Relaxed structures from a DFT study of gaseous TeH(OMe); name: hydrido(methoxo)tellurium

They can include metastable forms and fragments. An ion may have rearranged or come apart. Learned potentials proposed many of the starting structures.

The neutral form of TeH(OMe) (1 C, 4 H, 1 O and 1 Te atoms, singlet), relaxed in ωB97X-D3(BJ):
7
pbc="F F F"
Te -0.894 -0.576 1.746
H -1.434 0.994 1.703
C 0.516 -0.053 -0.702
O -0.624 -0.72 -0.18
H 0.421 1.035 -0.603
H 0.578 -0.309 -1.762
H 1.437 -0.371 -0.201

The cation of TeH(OMe) (1 C, 4 H, 1 O and 1 Te atoms, charge +1, doublet), relaxed in ωB97X-D3(BJ):
7
pbc="F F F"
Te 1.83 0.112 -0.63
H 2.858 -0.263 0.615
C -1.013 0.043 -0.041
O 0.338 -0.128 0.482
H -1.082 0.942 -0.655
H -1.644 0.14 0.839
H -1.287 -0.846 -0.61

The anion of TeH(OMe) (1 C, 4 H, 1 O and 1 Te atoms, charge -1, doublet), relaxed in ωB97X-D3(BJ):
7
pbc="F F F"
Te -0.994 -0.575 2.026
H -1.218 0.992 1.533
C 0.46 -0.071 -0.711
O -0.616 -0.84 -0.323
H 0.312 1.017 -0.538
H 0.652 -0.19 -1.796
H 1.404 -0.333 -0.19
